Relaxed structures from a DFT study of an ordered monolayer of the sulfonic acid C4H10O3S (R-SO3H → RSO3* + H*, R = butyl, H* on a surface anion) on bare Cu2O(111)

They can include metastable forms, forms that only their symmetry keeps from distorting, and reference structures, such as a clean host or a free molecule. Many lattices were held, and may come from another functional. Learned potentials proposed many of the starting structures, and made any amorphous part.

A slab (12 C, 32 Cu, 30 H, 25 O and 3 S atoms), relaxed in rev-vdW-DF2 with the first 24 atoms held:
102
Lattice="0 10.3618 0 -5.9824 0 0 0 0 36" pbc="T T F"
O -2.482 1.739 1
O -5.474 6.92 1
Cu -1.04 2.603 1.627
Cu -4.031 7.784 1.627
Cu -2.604 0.077 1.687
Cu -3.858 2.662 1.716
Cu -5.595 5.258 1.687
Cu -0.867 7.843 1.716
O -5.477 3.472 2.111
O -2.486 8.653 2.111
Cu -2.011 4.684 2.224
Cu -5.002 9.865 2.224
O -0.15 0.395 3.472
O -3.141 5.576 3.472
Cu -5.933 3.676 3.914
Cu -2.941 8.857 3.914
Cu -4.649 1.229 4.211
Cu -1.657 1.218 4.158
Cu -4.649 6.399 4.158
Cu -1.658 6.41 4.211
Cu -3.211 3.872 4.253
Cu -0.219 9.053 4.253
O -3.14 2.11 4.836
O -0.149 7.291 4.836
O -0.22 3.769 5.789
O -3.239 9.071 5.778
Cu -4.714 4.672 6.489
Cu -1.677 4.693 6.53
Cu -3.231 7.349 6.498
Cu -0.197 2.059 6.589
Cu -4.732 9.864 6.589
Cu -1.743 9.867 6.594
Cu -3.1 1.986 6.666
Cu -0.281 7.353 6.667
O -3.21 5.594 7.137
O -0.243 0.331 7.363
O -3.047 1.936 8.504
O -0.415 7.408 8.5
Cu -4.561 2.96 8.801
Cu -1.534 2.909 8.92
Cu -0.275 5.606 8.895
Cu -3.509 5.71 8.964
Cu -4.86 8.219 9.137
Cu -3.176 0.259 9.247
Cu -0.034 0.648 9.2
Cu -1.949 8.136 9.214
O -0.044 3.865 9.547
O -3.399 8.952 10.087
H -5.962 3.763 10.559
O -3.8 5.634 10.843
O -5.449 0.97 10.971
H -3.5 8.863 11.07
O -2.714 3.448 11.235
O -1.429 5.543 11.347
O -0.429 8.397 11.495
S -2.733 4.861 11.579
O -5.73 3.183 12.052
S -5.76 1.719 12.246
H -0.502 6.045 12.276
S -5.701 8.028 12.702
H -3.477 1.793 12.795
O -4.288 8.4 12.784
O -0.985 1.229 12.901
O -5.79 6.494 12.946
H -4.221 0.214 13.153
C -4.346 1.302 13.262
C -3.121 5.063 13.308
H -4.132 4.645 13.426
H -3.179 6.154 13.46
H -1.065 4.676 13.895
H -1.621 8.298 13.997
H -0.627 9.772 13.955
H -2.136 3.302 14.102
C -0.591 8.681 14.114
C -2.083 4.397 14.211
C -4.542 1.679 14.728
H -4.563 2.778 14.847
H -5.527 1.314 15.074
H -2.457 1.447 15.275
C -5.951 8.278 15.447
H -3.415 10.343 15.436
H -5.916 7.177 15.527
H -4.906 8.633 15.488
C -3.442 1.074 15.607
C -2.274 4.809 15.673
H -2.278 5.915 15.742
H -3.267 4.48 16.031
H -0.185 4.613 16.258
H -1.147 3.143 16.524
H -0.782 9.959 16.54
C -1.176 4.244 16.574
H -1.805 8.519 16.571
C -0.753 8.857 16.628
C -3.654 1.359 17.093
H -3.664 2.443 17.295
H -4.619 0.951 17.44
H -1.323 4.531 17.627
H -2.859 0.912 17.71
C -0.152 8.455 17.973
H -0.165 7.36 18.099
H -5.086 8.788 18.053
H -0.708 8.896 18.814

A slab (12 C, 32 Cu, 30 H, 25 O and 3 S atoms), relaxed in rev-vdW-DF2 with the first 24 atoms held:
102
Lattice="0 10.3618 0 -5.9824 0 0 0 0 36" pbc="T T F"
O -2.482 1.739 1
O -5.474 6.92 1
Cu -1.04 2.603 1.627
Cu -4.031 7.784 1.627
Cu -2.604 0.077 1.687
Cu -3.858 2.662 1.716
Cu -5.595 5.258 1.687
Cu -0.867 7.843 1.716
O -5.477 3.472 2.111
O -2.486 8.653 2.111
Cu -2.011 4.684 2.224
Cu -5.002 9.865 2.224
O -0.15 0.395 3.472
O -3.141 5.576 3.472
Cu -5.933 3.676 3.914
Cu -2.941 8.857 3.914
Cu -4.649 1.229 4.211
Cu -1.657 1.218 4.158
Cu -4.649 6.399 4.158
Cu -1.658 6.41 4.211
Cu -3.211 3.872 4.253
Cu -0.219 9.053 4.253
O -3.14 2.11 4.836
O -0.149 7.291 4.836
O -0.218 3.864 5.784
O -3.222 8.976 5.785
Cu -0.209 2.143 6.535
Cu -1.742 9.848 6.519
Cu -4.691 9.862 6.522
Cu -4.715 4.702 6.567
Cu -1.702 4.711 6.561
Cu -3.215 7.285 6.578
Cu -3.185 2.072 6.664
Cu -0.218 7.318 6.68
O -0.23 0.373 7.168
O -3.213 5.562 7.293
O -3.169 2.06 8.491
O -0.257 7.377 8.53
Cu -1.598 2.981 8.839
Cu -3.171 0.303 9.032
Cu -0.138 0.465 9.012
Cu -0.217 5.599 9.018
Cu -4.646 2.986 9.141
Cu -3.155 5.436 9.148
Cu -4.707 8.223 9.1
Cu -1.729 8.221 9.251
O -0.203 3.882 9.739
O -3.254 9.029 9.967
H -0.496 3.861 10.719
O -0.018 0.851 10.823
H -3.451 9.226 10.935
O -3.109 5.395 11.014
O -3.65 3.009 11.41
S -2.864 4.159 11.87
O -1.421 3.885 12.015
O -0.744 9.181 11.982
S -5.79 10.327 12.025
O -4.39 9.925 12.214
H -0.392 7.781 12.606
O -0.177 6.856 12.996
H -1.348 1.268 13.165
H -5.7 1.995 13.155
C -0.279 1.066 13.347
H -4.552 4.834 13.317
C -3.471 4.674 13.461
H -2.977 5.643 13.64
H -3.659 2.715 14.375
H -2.069 3.501 14.585
C -3.154 3.68 14.575
S -0.452 6.831 14.553
C -0.024 0.481 14.731
H -4.767 8.477 14.757
H -0.519 9.861 14.81
H -4.919 0.332 14.87
O -0.562 5.44 14.924
H -4.116 6.84 14.927
O -1.56 7.714 14.863
C -4.929 7.505 15.246
H -1.652 1.531 15.656
C -0.573 1.392 15.83
H -0.115 2.395 15.753
C -3.598 4.236 15.935
H -4.684 4.422 15.913
H -3.104 5.213 16.083
C -5.007 7.62 16.766
H -3.588 9.25 16.869
H -3.633 2.306 16.97
H -5.891 8.218 17.046
C -3.246 3.329 17.113
H -2.862 7.659 17.055
C -0.361 0.816 17.229
H -2.156 3.262 17.25
H -5.149 6.616 17.204
C -3.74 8.261 17.343
H -0.904 10.225 17.345
H -5.276 0.622 17.428
H -0.725 1.505 18.006
H -3.677 3.718 18.05
C -3.807 8.413 18.861
H -4.664 9.035 19.165
H -2.893 8.883 19.257
H -3.917 7.432 19.352

A slab (12 C, 32 Cu, 30 H, 25 O and 3 S atoms), relaxed in rev-vdW-DF2 with the first 24 atoms held:
102
Lattice="0 10.3618 0 -5.9824 0 0 0 0 36" pbc="T T F"
O -2.482 1.739 1
O -5.474 6.92 1
Cu -1.04 2.603 1.627
Cu -4.031 7.784 1.627
Cu -2.604 0.077 1.687
Cu -3.858 2.662 1.716
Cu -5.595 5.258 1.687
Cu -0.867 7.843 1.716
O -5.477 3.472 2.111
O -2.486 8.653 2.111
Cu -2.011 4.684 2.224
Cu -5.002 9.865 2.224
O -0.15 0.395 3.472
O -3.141 5.576 3.472
Cu -5.933 3.676 3.914
Cu -2.941 8.857 3.914
Cu -4.649 1.229 4.211
Cu -1.657 1.218 4.158
Cu -4.649 6.399 4.158
Cu -1.658 6.41 4.211
Cu -3.211 3.872 4.253
Cu -0.219 9.053 4.253
O -3.14 2.11 4.836
O -0.149 7.291 4.836
O -0.222 3.937 5.782
O -3.231 8.899 5.794
Cu -0.196 2.203 6.488
Cu -4.692 9.837 6.476
Cu -1.749 9.833 6.476
Cu -4.703 4.702 6.624
Cu -1.726 4.716 6.621
Cu -3.079 2.089 6.661
Cu -3.25 7.229 6.677
Cu -0.29 7.249 6.664
O -0.219 0.416 7.047
O -3.223 5.511 7.464
O -2.988 2.061 8.491
O -0.518 7.251 8.488
Cu -0.349 0.336 8.886
Cu -4.56 2.922 8.903
Cu -3.306 0.339 9.018
Cu -0.252 5.511 9.005
Cu -2.078 8.125 8.993
Cu -1.461 2.902 9.14
Cu -5.009 8.141 9.072
Cu -3.081 5.178 9.322
O -5.929 3.846 9.772
O -3.553 9.034 9.795
O -0.64 10.315 10.668
H -5.729 3.799 10.759
H -3.419 8.944 10.77
O -2.783 4.725 11.182
O -1.974 7.725 11.379
O -1.265 2.185 11.486
H -1.524 5.393 11.668
S -1.016 0.794 11.872
O -5.525 7.958 11.9
O -0.655 5.806 12.063
O -4.781 3.671 12.161
S -0.823 7.363 12.188
H -4.744 1.263 12.35
S -3.655 4.559 12.457
O -2.114 0.17 12.605
H -5.241 9.972 12.81
C -5.514 0.675 12.872
O -3.949 5.853 13.029
H -2.685 2.632 13.421
H -1.557 4.008 13.418
C -2.592 3.705 13.641
C -1.256 7.638 13.896
H -1.434 8.727 13.938
H -2.227 7.129 14.019
C -5.711 1.117 14.316
H -5.79 2.217 14.363
H -5.196 7.601 14.605
H -0.684 0.709 14.695
H -0.064 6.072 14.793
H -3.611 1.048 14.853
C -0.191 7.166 14.878
C -2.98 4.067 15.075
H -4.467 9.895 15.1
C -4.567 0.63 15.212
H -3.011 5.165 15.18
H -4.001 3.706 15.297
H -0.967 3.818 15.815
H -1.983 2.389 16.028
C -1.988 3.492 16.091
C -0.552 7.544 16.316
H -0.666 8.642 16.388
H -1.539 7.116 16.574
C -4.791 0.979 16.682
H -4.901 2.067 16.823
H -5.712 0.506 17.066
H -4.497 7.509 17.09
H -3.954 0.642 17.314
H -5.368 5.968 17.271
C -5.482 7.065 17.314
C -2.296 3.931 17.521
H -2.264 5.029 17.614
H -3.3 3.601 17.833
H -1.57 3.512 18.235
H -5.747 7.336 18.348

A slab (32 Cu and 16 O atoms), relaxed in rev-vdW-DF2 with the first 24 atoms held:
48
Lattice="0 10.3618 0 -5.9824 0 0 0 0 36" pbc="T T F"
O -2.482 1.739 1
O -5.474 6.92 1
Cu -1.04 2.603 1.627
Cu -4.031 7.784 1.627
Cu -2.604 0.077 1.687
Cu -3.858 2.662 1.716
Cu -5.595 5.258 1.687
Cu -0.867 7.843 1.716
O -5.477 3.472 2.111
O -2.486 8.653 2.111
Cu -2.011 4.684 2.224
Cu -5.002 9.865 2.224
O -0.15 0.395 3.472
O -3.141 5.576 3.472
Cu -5.933 3.676 3.914
Cu -2.941 8.857 3.914
Cu -4.649 1.229 4.211
Cu -1.657 1.218 4.158
Cu -4.649 6.399 4.158
Cu -1.658 6.41 4.211
Cu -3.211 3.872 4.253
Cu -0.219 9.053 4.253
O -3.14 2.11 4.836
O -0.149 7.291 4.836
O -3.336 9.04 5.744
O -0.153 3.853 5.773
Cu -0.256 2.089 6.388
Cu -3.2 7.278 6.362
Cu -4.617 4.702 6.46
Cu -1.606 4.75 6.515
Cu -4.841 9.888 6.454
Cu -1.872 9.921 6.498
Cu -3.072 2.251 6.696
Cu -0.367 7.422 6.69
O -0.354 0.379 7.179
O -3.129 5.575 7.174
O -0.665 7.617 8.54
O -2.94 2.431 8.561
Cu -3.88 6.479 8.678
Cu -5.741 1.274 8.759
Cu -3.334 0.676 9.041
Cu -1.337 3.253 9.042
Cu -0.275 5.86 9.026
Cu -2.271 8.442 9.013
Cu -4.483 3.348 9.081
Cu -5.114 8.533 9.081
O -5.938 4.218 9.742
O -3.653 9.391 9.743

A slab (4 C, 16 Cu, 10 H, 11 O and 1 S atoms), relaxed in rev-vdW-DF2 with the first 12 atoms held:
42
Lattice="2.9912 -5.1809 0 2.9912 5.1809 0 0 0 36" pbc="T T F"
O 3.5 1.739 1
Cu 1.951 -2.578 1.627
Cu 3.378 0.077 1.687
Cu 2.124 2.662 1.716
O 3.496 -1.709 2.111
Cu 0.98 -0.497 2.224
O 2.842 -4.786 3.472
Cu 3.041 -1.505 3.914
Cu 1.334 1.229 4.211
Cu 4.325 1.218 4.158
Cu 2.772 3.872 4.253
O 2.842 2.11 4.836
O 2.76 -1.366 5.784
Cu 1.287 -0.5 6.543
Cu 4.246 -0.514 6.546
Cu 2.773 -3.071 6.555
Cu 2.81 2.09 6.672
O 5.757 0.364 7.228
O 2.764 2.061 8.509
Cu 4.218 -2.244 9.016
Cu 2.739 0.273 8.978
Cu 5.724 0.297 9.081
Cu 4.259 2.895 9.217
O 2.782 -1.386 9.866
H 2.999 -1.229 10.842
O 5.796 0.201 10.941
O 3.926 1.716 11.529
S 4.68 0.524 11.918
O 3.841 -0.664 12.182
H 1.21 -0.498 12.987
H 3.151 -3.357 13.164
C 2.606 -4.286 13.406
C 0.563 -0.222 13.835
H 2.972 4.059 14.104
H 4.835 1.124 14.17
H 3.08 -1.148 14.621
H 1.997 1.126 14.722
C 1.435 0.219 15.016
C 2.412 -0.873 15.452
H 1.872 -1.782 15.769
H 0.792 0.514 15.866
H 3.032 -0.544 16.301

A slab (4 C, 16 Cu, 10 H, 11 O and 1 S atoms), relaxed in rev-vdW-DF2 with the first 12 atoms held:
42
Lattice="2.9912 -5.1809 0 2.9912 5.1809 0 0 0 36" pbc="T T F"
O 3.5 1.739 1
Cu 1.951 -2.578 1.627
Cu 3.378 0.077 1.687
Cu 2.124 2.662 1.716
O 3.496 -1.709 2.111
Cu 0.98 -0.497 2.224
O 2.842 -4.786 3.472
Cu 3.041 -1.505 3.914
Cu 1.334 1.229 4.211
Cu 4.325 1.218 4.158
Cu 2.772 3.872 4.253
O 2.842 2.11 4.836
O 2.763 -1.363 5.787
Cu 2.775 -3.066 6.568
Cu 1.289 -0.501 6.552
Cu 4.248 -0.51 6.552
Cu 2.803 2.076 6.669
O 5.761 0.364 7.241
O 2.742 2.072 8.501
Cu 4.166 -2.251 8.978
Cu 2.729 0.312 9.036
Cu 5.641 0.406 9.091
Cu 4.224 2.956 9.2
O 2.766 -1.363 9.884
H 2.985 -1.303 10.862
O 5.476 0.484 10.959
O 3.019 3.27 11.295
S 5.372 -0.724 11.873
O 3.976 -0.945 12.291
H 1.139 0.455 12.871
H 1.565 -1.986 13.31
C 0.364 -0.206 13.295
H 5.673 0.398 13.924
C 1.001 -1.378 14.036
H 3.214 3.15 14.471
H 2.631 -0.129 14.691
H 3.422 -2.475 14.925
C 1.956 -0.887 15.129
C 2.79 -2.028 15.71
H 1.385 -0.381 15.929
H 2.149 -2.824 16.125
H 3.451 -1.677 16.518

A slab (4 C, 16 Cu, 10 H, 11 O and 1 S atoms), relaxed in rev-vdW-DF2 with the first 12 atoms held:
42
Lattice="2.9912 -5.1809 0 2.9912 5.1809 0 0 0 36" pbc="T T F"
O 3.5 1.739 1
Cu 1.951 -2.578 1.627
Cu 3.378 0.077 1.687
Cu 2.124 2.662 1.716
O 3.496 -1.709 2.111
Cu 0.98 -0.497 2.224
O 2.842 -4.786 3.472
Cu 3.041 -1.505 3.914
Cu 1.334 1.229 4.211
Cu 4.325 1.218 4.158
Cu 2.772 3.872 4.253
O 2.842 2.11 4.836
O 2.775 -1.358 5.785
Cu 1.297 -0.494 6.542
Cu 4.259 -0.503 6.54
Cu 2.779 -3.063 6.557
Cu 2.802 2.099 6.674
O 5.765 0.37 7.228
O 2.805 2.108 8.515
Cu 1.374 -2.194 8.957
Cu 2.825 0.341 9.024
Cu 2.873 -4.823 9.08
Cu 4.334 -2.183 9.205
O 2.794 -1.34 9.842
H 2.534 -1.265 10.823
O 3.03 -4.636 10.924
O 2.222 3.552 11.784
S 3.176 4.639 11.978
O 1.589 -0.975 12.116
H 4.027 1.344 12.679
H 3.488 -3.955 13.437
C 2.801 -4.815 13.469
C 4.338 0.806 13.592
H 3.684 -0.078 13.683
H 2.244 2.532 14.196
H 3.105 4.884 14.295
H 1.77 -2.532 14.627
C 4.175 1.729 14.806
C 2.716 2.085 15.086
H 2.138 1.186 15.356
H 4.615 1.246 15.699
H 2.626 2.799 15.921

A slab (16 Cu and 8 O atoms), relaxed in rev-vdW-DF2 with the first 12 atoms held:
24
Lattice="2.9912 -5.1809 0 2.9912 5.1809 0 0 0 36" pbc="T T F"
O 3.5 1.739 1
Cu 1.951 -2.578 1.627
Cu 3.378 0.077 1.687
Cu 2.124 2.662 1.716
O 3.496 -1.709 2.111
Cu 0.98 -0.497 2.224
O 2.842 -4.786 3.472
Cu 3.041 -1.505 3.914
Cu 1.334 1.229 4.211
Cu 4.325 1.218 4.158
Cu 2.772 3.872 4.253
O 2.842 2.11 4.836
O 2.75 -1.383 5.765
Cu 1.249 -0.471 6.402
Cu 2.778 -3.095 6.508
Cu 4.263 -0.536 6.461
Cu 2.838 1.893 6.689
O 5.732 0.357 7.187
O 2.867 1.581 8.54
Cu 3.135 4.485 8.724
Cu 4.368 -2.602 9.033
Cu 2.764 -0.214 9.044
Cu 4.395 2.476 9.103
O 2.872 -1.878 9.776
